Relaxed surfaces of SiO2 (R-3m)

Miller indices refer to the conventional cell with roughly a = 5.3 Å, c = 21.9 Å. A slab's termination, or an adsorbate's site, needn't be the most stable one. Unless it was free, the lattice is the bulk crystal's, which may come from another functional.

A (0001) slab (16 O and 8 Si atoms), relaxed in r2SCAN:
24
Lattice="5.2675 0 0 -2.6338 4.5618 0 0 0 25.5168" pbc="T T F"
O 2.634 0 6.861
O -1.317 2.281 6.861
O 1.317 2.281 6.861
Si 2.634 1.521 7.395
Si 0 3.041 7.397
O 2.634 1.521 9.007
O 0 3.041 9.008
Si 2.634 1.521 10.618
Si 0 3.041 10.621
O 2.634 0 11.154
O -1.317 2.281 11.154
O 1.317 2.281 11.154
O 1.317 0.761 14.363
O 3.95 0.761 14.363
O 2.634 3.041 14.363
Si 0 0 14.896
Si 2.634 1.521 14.899
O 0 0 16.508
O 2.634 1.521 16.51
Si 0 0 18.12
Si 2.634 1.521 18.122
O 1.317 0.76 18.656
O 3.951 0.76 18.656
O 2.634 3.041 18.656
